Relaxed structures from a DFT study of interstitial Cl at the 90° Shockley partial in Si (Fd-3m)

They can include metastable forms and reference structures, such as a clean host or a free molecule. Learned potentials proposed many of the starting structures, and made any amorphous part.

The defect in the dipole's cell (ClSi576, net moment 0.9 μB), relaxed in r2SCAN:
577
Lattice="18.8602 -18.9094 0.0129 21.0645 18.9094 -0.0214 0 0 15.3992" pbc="T T T"
Si 19.646 -16.148 0.028
Si 21.834 -15.348 0.026
Si 15.071 -12.986 0.026
Si 21.738 -12.993 0.017
Si 17.295 -12.198 0.024
Si 23.921 -12.169 0.013
Si 10.552 -9.867 0.031
Si 17.259 -9.833 0.017
Si 23.885 -9.831 0.006
Si 19.484 -9.051 0.013
Si 12.783 -9.048 0.006
Si 19.51 -6.691 0.01
Si 28.299 -5.984 0.005
Si 8.262 -5.882 0.017
Si 15.066 -5.895 0.007
Si 21.736 -5.902 0.003
Si 28.292 -3.654 -0.003
Si 8.189 -3.509 0.004
Si 15.165 -3.531 0.004
Si 21.837 -3.544 0.001
Si 3.682 -2.758 0.025
Si 17.435 -2.755 0.002
Si 17.742 -0.409 0.009
Si 1.091 0.399 0.039
Si 20.27 2.747 0.002
Si 34.003 2.739 0.041
Si 7.345 2.789 0.005
Si 13.753 2.891 0.015
Si 29.333 3.431 0.046
Si 22.517 3.545 0.001
Si 15.963 3.601 0.003
Si 36.227 3.559 0.018
Si 29.367 5.829 0.026
Si 16.022 5.936 0.004
Si 22.626 5.902 0.001
Si 31.613 6.639 0.022
Si 18.233 6.707 0
Si 24.868 6.679 0.007
Si 24.898 9.045 0.005
Si 18.251 9.054 0.001
Si 13.845 9.813 0.013
Si 20.459 9.845 -0.003
Si 27.132 9.829 0.019
Si 13.815 12.145 0.038
Si 20.424 12.201 -0.005
Si 27.107 12.205 0.006
Si 22.633 12.993 -0.003
Si 22.539 15.352 -0.004
Si 18.093 16.118 -0.009
Si 30.49 -2.962 0.088
Si 3.355 -0.399 0.089
Si 7.636 0.427 0.078
Si 13.355 0.609 0.261
Si 30.909 -0.702 0.429
Si 33.152 -0.89 1.101
Si 11.143 0.615 1.256
Si 11.721 -3.425 1.809
Si 33.716 -3.011 1.843
Si 10.586 2.866 1.76
Si 18.428 -12.978 1.947
Si 25.024 -12.963 1.924
Si 20.636 -12.193 1.941
Si 13.894 -9.852 1.938
Si 20.595 -9.838 1.935
Si 27.178 -9.828 1.902
Si 16.133 -9.055 1.945
Si 29.397 -9.112 1.918
Si 22.802 -9.042 1.933
Si 29.377 -6.796 1.92
Si 16.163 -6.682 1.943
Si 22.822 -6.692 1.928
Si 9.437 -6.637 1.937
Si 18.408 -5.904 1.936
Si 25.036 -5.914 1.918
Si 11.686 -5.823 1.874
Si 25.115 -3.562 1.918
Si 18.511 -3.543 1.936
Si 27.333 -2.802 1.938
Si 14.055 -2.702 1.908
Si 20.758 -2.749 1.924
Si 21.046 -0.4 1.906
Si 27.582 -0.444 1.858
Si 23.314 0.392 1.853
Si 37.72 0.427 1.907
Si 23.627 2.739 1.914
Si 4.08 2.76 1.941
Si 16.977 2.752 1.933
Si 19.203 3.545 1.929
Si 25.918 3.49 1.911
Si 6.231 3.606 1.909
Si 12.721 3.727 1.919
Si 19.305 5.899 1.925
Si 25.995 5.866 1.92
Si 12.74 6.034 1.926
Si 14.955 6.736 1.929
Si 21.528 6.697 1.925
Si 8.342 6.761 1.86
Si 28.271 9.028 1.942
Si 14.954 9.065 1.937
Si 21.56 9.056 1.925
Si 17.153 9.847 1.926
Si 23.784 9.846 1.926
Si 17.114 12.192 1.921
Si 23.758 12.21 1.926
Si 19.309 12.983 1.921
Si 25.981 13.009 1.93
Si 19.215 15.334 1.912
Si 21.398 16.145 1.918
Si 21.088 18.505 1.933
Si 16.33 -16.122 1.957
Si 18.536 -15.335 1.954
Si 13.905 -12.242 1.952
Si 9.432 -9.04 1.953
Si 31.567 -6.032 2
Si 31.511 -3.71 2.046
Si 4.836 -3.534 1.954
Si 7.06 -2.706 1.961
Si 14.536 -0.376 2.007
Si 4.483 0.414 2.009
Si 16.752 0.399 1.957
Si 30.386 2.626 2.026
Si 32.749 3.374 1.985
Si 32.734 5.799 1.951
Si 28.254 6.628 1.963
Si 6.796 -0.339 2.113
Si 29.785 0.311 2.265
Cl 32.774 0 3.044
Si 11.241 -0.343 3.463
Si 9.476 3.682 3.695
Si 26.086 -9.07 3.835
Si 26.082 -6.743 3.843
Si 12.792 -6.629 3.83
Si 28.299 -6.044 3.844
Si 28.315 -3.736 3.848
Si 21.835 -3.547 3.846
Si 24.058 -2.757 3.84
Si 10.661 -2.648 3.756
Si 24.288 -0.406 3.813
Si 36.69 -0.432 3.815
Si 26.507 0.366 3.763
Si 20.281 2.746 3.849
Si 13.695 2.78 3.825
Si 22.529 3.541 3.839
Si 22.636 5.903 3.843
Si 9.454 6.007 3.762
Si 18.215 6.686 3.847
Si 24.881 6.684 3.841
Si 11.648 6.771 3.848
Si 18.24 9.037 3.845
Si 24.915 9.059 3.845
Si 20.448 9.837 3.849
Si 20.415 12.193 3.848
Si 27.149 12.252 3.85
Si 16.005 12.984 3.846
Si 22.621 12.985 3.848
Si 22.519 15.343 3.845
Si 18.117 16.124 3.846
Si 19.653 -16.14 3.882
Si 21.84 -15.339 3.877
Si 21.737 -12.988 3.867
Si 15.097 -12.947 3.876
Si 17.317 -12.178 3.873
Si 23.93 -12.193 3.859
Si 10.55 -9.867 3.874
Si 23.887 -9.85 3.854
Si 17.273 -9.822 3.866
Si 12.776 -9.026 3.856
Si 19.495 -9.046 3.861
Si 19.517 -6.69 3.856
Si 15.051 -5.868 3.866
Si 21.739 -5.899 3.852
Si 8.324 -5.802 3.869
Si 34.799 -3.563 3.857
Si 15.125 -3.494 3.869
Si 8.313 -3.388 3.859
Si 3.656 -2.765 3.87
Si 17.415 -2.743 3.863
Si 3.337 -0.405 3.879
Si 17.726 -0.396 3.917
Si 1.104 0.41 3.86
Si 13.438 0.423 3.899
Si 19.993 0.397 3.864
Si 26.989 2.693 3.871
Si 7.302 2.893 3.86
Si 34.066 2.856 3.935
Si 15.912 3.551 3.853
Si 36.286 3.616 3.871
Si 29.364 5.816 3.916
Si 16 5.903 3.852
Si 31.61 6.639 3.875
Si 11.639 9.091 3.852
Si 13.857 9.82 3.867
Si 27.153 9.86 3.857
Si 13.832 12.147 3.894
Si 30.45 -2.871 4.006
Si 29.327 3.412 3.975
Si 7.71 0.603 4.128
Si 34.576 0.565 4.221
Si 29.898 -0.617 4.515
Si 9.914 0.606 5.125
Si 27.689 -0.614 5.513
Si 10.453 2.85 5.628
Si 11.711 -3.433 5.741
Si 8.362 6.75 5.712
Si 16.328 -16.127 5.824
Si 18.535 -15.341 5.814
Si 18.424 -12.983 5.803
Si 25.027 -12.942 5.797
Si 13.947 -12.186 5.804
Si 20.632 -12.199 5.796
Si 13.915 -9.815 5.783
Si 20.588 -9.844 5.789
Si 27.195 -9.825 5.755
Si 22.795 -9.055 5.779
Si 29.402 -9.061 5.786
Si 9.43 -9.043 5.798
Si 16.151 -9.039 5.789
Si 16.176 -6.675 5.782
Si 22.809 -6.709 5.778
Si 29.396 -6.737 5.791
Si 9.435 -6.643 5.791
Si 31.603 -5.988 5.831
Si 18.418 -5.902 5.781
Si 25.019 -5.94 5.768
Si 11.68 -5.829 5.768
Si 4.821 -3.551 5.785
Si 25.075 -3.605 5.768
Si 18.522 -3.546 5.777
Si 27.286 -2.897 5.753
Si 33.71 -2.767 5.789
Si 7.03 -2.708 5.775
Si 14.017 -2.695 5.818
Si 20.768 -2.75 5.772
Si 21.059 -0.403 5.781
Si 4.324 0.41 5.83
Si 16.594 0.406 5.84
Si 23.291 0.407 5.758
Si 37.737 0.42 5.764
Si 16.966 2.746 5.779
Si 4.086 2.775 5.79
Si 23.605 2.753 5.773
Si 19.199 3.538 5.77
Si 25.876 3.53 5.772
Si 6.243 3.632 5.803
Si 12.667 3.58 5.752
Si 12.709 5.925 5.757
Si 19.304 5.897 5.77
Si 25.979 5.894 5.775
Si 32.783 5.92 5.812
Si 14.922 6.693 5.776
Si 21.53 6.688 5.769
Si 28.232 6.665 5.807
Si 14.938 9.034 5.787
Si 21.56 9.048 5.77
Si 28.262 9.05 5.787
Si 17.143 9.823 5.765
Si 23.785 9.834 5.771
Si 17.113 12.17 5.758
Si 23.754 12.199 5.769
Si 19.306 12.981 5.772
Si 25.974 12.994 5.773
Si 19.218 15.337 5.781
Si 21.405 16.147 5.774
Si 21.131 18.514 5.774
Si 31.577 -3.659 5.88
Si 6.532 -0.374 5.887
Si 14.273 -0.336 5.944
Si 30.642 2.69 5.894
Si 32.859 3.557 5.861
Si 33.48 -0.402 5.986
Si 31.237 0.382 6.175
Si 9.819 -0.373 7.311
Si 26.748 0.338 7.515
Si 10.411 -2.68 7.599
Si 24.434 -0.408 7.624
Si 9.471 3.674 7.587
Si 9.446 5.997 7.638
Si 19.658 -16.143 7.739
Si 21.844 -15.342 7.73
Si 15.078 -12.979 7.733
Si 21.745 -12.986 7.72
Si 17.3 -12.191 7.729
Si 23.929 -12.158 7.714
Si 10.547 -9.846 7.732
Si 17.262 -9.828 7.72
Si 23.898 -9.817 7.707
Si 12.783 -9.042 7.709
Si 19.487 -9.047 7.714
Si 26.106 -9.037 7.68
Si 12.812 -6.66 7.681
Si 19.512 -6.688 7.71
Si 26.119 -6.697 7.692
Si 8.261 -5.881 7.715
Si 15.065 -5.892 7.708
Si 21.737 -5.899 7.704
Si 28.333 -5.932 7.711
Si 28.37 -3.587 7.715
Si 34.811 -3.635 7.679
Si 8.188 -3.508 7.702
Si 15.165 -3.529 7.705
Si 21.837 -3.542 7.701
Si 3.683 -2.758 7.726
Si 17.433 -2.754 7.701
Si 24.069 -2.75 7.688
Si 17.742 -0.408 7.708
Si 36.745 -0.409 7.712
Si 19.976 0.399 7.686
Si 20.27 2.746 7.698
Si 27.023 2.697 7.659
Si 7.346 2.791 7.704
Si 13.753 2.89 7.713
Si 29.328 3.445 7.743
Si 22.516 3.546 7.698
Si 15.964 3.6 7.701
Si 36.238 3.568 7.737
Si 29.362 5.841 7.724
Si 16.023 5.936 7.7
Si 22.626 5.903 7.699
Si 11.651 6.737 7.676
Si 18.232 6.71 7.694
Si 24.868 6.68 7.703
Si 31.602 6.669 7.726
Si 24.898 9.046 7.702
Si 11.644 9.059 7.681
Si 18.25 9.059 7.694
Si 13.85 9.821 7.713
Si 20.46 9.845 7.696
Si 27.132 9.83 7.714
Si 13.825 12.154 7.741
Si 20.424 12.2 7.697
Si 27.107 12.205 7.703
Si 16.019 12.939 7.683
Si 22.633 12.993 7.696
Si 22.539 15.352 7.699
Si 18.107 16.133 7.703
Si 30.585 -2.852 7.841
Si 3.365 -0.398 7.793
Si 1.106 0.404 7.756
Si 7.635 0.428 7.776
Si 34.551 0.404 7.826
Si 34.026 2.735 7.779
Si 13.355 0.608 7.96
Si 31.117 -0.608 8.358
Si 11.142 0.614 8.954
Si 11.721 -3.423 9.509
Si 33.291 -0.618 9.46
Si 10.586 2.865 9.458
Si 18.428 -12.983 9.65
Si 25.028 -12.96 9.624
Si 20.634 -12.194 9.642
Si 13.891 -9.854 9.64
Si 20.595 -9.839 9.635
Si 27.184 -9.823 9.601
Si 16.129 -9.057 9.645
Si 29.403 -9.103 9.617
Si 22.803 -9.04 9.632
Si 29.392 -6.784 9.619
Si 16.161 -6.683 9.643
Si 22.823 -6.691 9.627
Si 9.435 -6.63 9.638
Si 18.405 -5.905 9.636
Si 25.038 -5.909 9.616
Si 11.685 -5.82 9.575
Si 25.119 -3.557 9.614
Si 18.508 -3.543 9.635
Si 33.738 -2.906 9.623
Si 27.335 -2.784 9.637
Si 14.055 -2.701 9.609
Si 20.753 -2.749 9.621
Si 21.041 -0.399 9.605
Si 27.572 -0.425 9.555
Si 23.307 0.395 9.552
Si 37.741 0.408 9.648
Si 23.624 2.741 9.612
Si 4.085 2.761 9.644
Si 16.978 2.753 9.631
Si 19.204 3.544 9.625
Si 25.913 3.495 9.608
Si 6.235 3.608 9.61
Si 12.721 3.725 9.618
Si 32.718 5.819 9.643
Si 19.307 5.897 9.619
Si 25.991 5.87 9.619
Si 12.741 6.032 9.624
Si 14.957 6.732 9.626
Si 21.53 6.695 9.623
Si 8.346 6.765 9.559
Si 28.268 9.035 9.64
Si 14.957 9.059 9.632
Si 21.562 9.055 9.623
Si 17.156 9.842 9.621
Si 23.786 9.844 9.625
Si 17.119 12.186 9.62
Si 23.76 12.209 9.625
Si 19.311 12.984 9.623
Si 25.983 13.007 9.63
Si 19.214 15.334 9.625
Si 21.4 16.141 9.624
Si 21.104 18.501 9.649
Si 16.336 -16.142 9.667
Si 18.535 -15.339 9.661
Si 13.896 -12.245 9.654
Si 9.428 -9.03 9.655
Si 31.586 -6.026 9.703
Si 4.837 -3.536 9.654
Si 7.061 -2.707 9.661
Si 14.537 -0.376 9.706
Si 4.49 0.414 9.713
Si 16.753 0.4 9.656
Si 30.373 2.657 9.727
Si 32.721 3.407 9.669
Si 28.247 6.639 9.66
Si 31.565 -3.705 9.763
Si 6.801 -0.34 9.814
Si 29.76 0.355 9.972
Si 11.241 -0.343 11.163
Si 34.256 0.34 11.407
Si 9.476 3.679 11.394
Si 26.084 -9.074 11.532
Si 26.078 -6.747 11.539
Si 12.791 -6.628 11.53
Si 28.294 -6.05 11.537
Si 21.731 -5.905 11.549
Si 28.308 -3.743 11.537
Si 21.827 -3.55 11.541
Si 24.048 -2.758 11.531
Si 10.661 -2.647 11.457
Si 24.278 -0.405 11.512
Si 36.569 -0.421 11.499
Si 26.492 0.373 11.46
Si 20.281 2.747 11.549
Si 13.695 2.779 11.524
Si 22.53 3.541 11.539
Si 22.636 5.903 11.544
Si 9.454 6.003 11.46
Si 18.218 6.677 11.543
Si 24.881 6.684 11.543
Si 11.647 6.764 11.545
Si 18.246 9.025 11.537
Si 11.637 9.083 11.548
Si 24.915 9.059 11.546
Si 20.451 9.833 11.548
Si 20.418 12.189 11.547
Si 22.625 12.982 11.548
Si 22.523 15.338 11.547
Si 18.101 16.14 11.543
Si 19.655 -16.145 11.584
Si 21.84 -15.341 11.579
Si 15.064 -13.008 11.571
Si 21.737 -12.991 11.567
Si 17.288 -12.211 11.57
Si 23.928 -12.195 11.558
Si 10.547 -9.861 11.574
Si 23.885 -9.853 11.553
Si 17.258 -9.847 11.564
Si 19.482 -9.06 11.559
Si 12.774 -9.025 11.555
Si 19.51 -6.701 11.554
Si 15.05 -5.868 11.566
Si 8.323 -5.802 11.572
Si 34.81 -3.623 11.568
Si 15.125 -3.493 11.57
Si 8.314 -3.388 11.56
Si 3.659 -2.768 11.571
Si 17.414 -2.742 11.563
Si 3.345 -0.407 11.583
Si 17.726 -0.396 11.617
Si 1.116 0.406 11.568
Si 13.439 0.423 11.598
Si 19.993 0.398 11.565
Si 26.979 2.699 11.57
Si 33.984 2.707 11.556
Si 7.303 2.89 11.56
Si 15.913 3.549 11.552
Si 36.21 3.535 11.555
Si 29.354 5.833 11.614
Si 16.001 5.9 11.551
Si 31.602 6.649 11.571
Si 13.858 9.8 11.564
Si 27.152 9.861 11.559
Si 13.838 12.12 11.589
Si 27.149 12.252 11.551
Si 16.015 12.943 11.553
Si 30.444 -2.883 11.683
Si 29.308 3.438 11.668
Si 7.711 0.601 11.829
Si 29.869 -0.63 12.136
Si 9.915 0.605 12.827
Si 27.68 -0.625 13.196
Si 10.453 2.849 13.328
Si 11.712 -3.433 13.442
Si 27.262 -2.907 13.434
Si 33.392 -0.427 13.401
Si 37.695 0.392 13.422
Si 8.359 6.742 13.41
Si 17.13 12.127 13.448
Si 16.301 -16.156 13.503
Si 18.51 -15.355 13.504
Si 18.413 -12.996 13.497
Si 25.025 -12.947 13.496
Si 13.936 -12.203 13.494
Si 20.622 -12.208 13.492
Si 20.581 -9.853 13.487
Si 13.911 -9.828 13.478
Si 27.188 -9.836 13.452
Si 22.788 -9.062 13.476
Si 29.395 -9.078 13.482
Si 9.431 -9.046 13.502
Si 16.145 -9.047 13.486
Si 29.382 -6.758 13.483
Si 16.174 -6.681 13.48
Si 22.8 -6.716 13.474
Si 9.436 -6.645 13.494
Si 31.591 -6.026 13.515
Si 18.416 -5.906 13.479
Si 25.01 -5.948 13.463
Si 11.68 -5.829 13.468
Si 4.822 -3.553 13.486
Si 25.055 -3.611 13.457
Si 18.522 -3.549 13.476
Si 20.768 -2.751 13.472
Si 33.679 -2.806 13.464
Si 7.031 -2.709 13.476
Si 14.017 -2.695 13.518
Si 21.058 -0.403 13.483
Si 4.328 0.408 13.532
Si 16.594 0.406 13.541
Si 23.291 0.406 13.461
Si 16.966 2.747 13.48
Si 4.086 2.772 13.49
Si 23.605 2.752 13.475
Si 19.2 3.538 13.472
Si 25.875 3.53 13.477
Si 32.841 3.516 13.503
Si 6.243 3.628 13.503
Si 12.667 3.577 13.452
Si 12.708 5.922 13.457
Si 19.304 5.896 13.472
Si 25.978 5.894 13.479
Si 32.779 5.889 13.49
Si 14.921 6.686 13.477
Si 21.531 6.687 13.47
Si 28.231 6.668 13.514
Si 14.938 9.025 13.488
Si 21.561 9.046 13.471
Si 28.262 9.051 13.492
Si 17.151 9.792 13.461
Si 23.785 9.832 13.473
Si 23.755 12.197 13.471
Si 19.306 12.98 13.469
Si 25.975 12.992 13.475
Si 19.215 15.338 13.467
Si 21.403 16.143 13.471
Si 21.104 18.506 13.458
Si 31.554 -3.708 13.55
Si 6.535 -0.375 13.59
Si 14.273 -0.335 13.645
Si 30.614 2.691 13.571
Si 31.179 0.373 13.747
Si 9.82 -0.373 15.013
Si 26.762 0.329 15.213
Si 34.531 0.432 15.243
Si 34.817 -3.702 15.321
Si 10.411 -2.681 15.3
Si 24.44 -0.413 15.324
Si 9.471 3.672 15.287
Si 9.443 5.994 15.338
Si 26.091 -9.06 15.378
Si 12.812 -6.665 15.379
Si 26.091 -6.727 15.388
Si 24.07 -2.753 15.387
Si 36.714 -0.426 15.376
Si 19.977 0.4 15.388
Si 27.026 2.689 15.361
Si 11.649 6.732 15.376
Si 11.639 9.053 15.38
Si 16.024 12.886 15.357
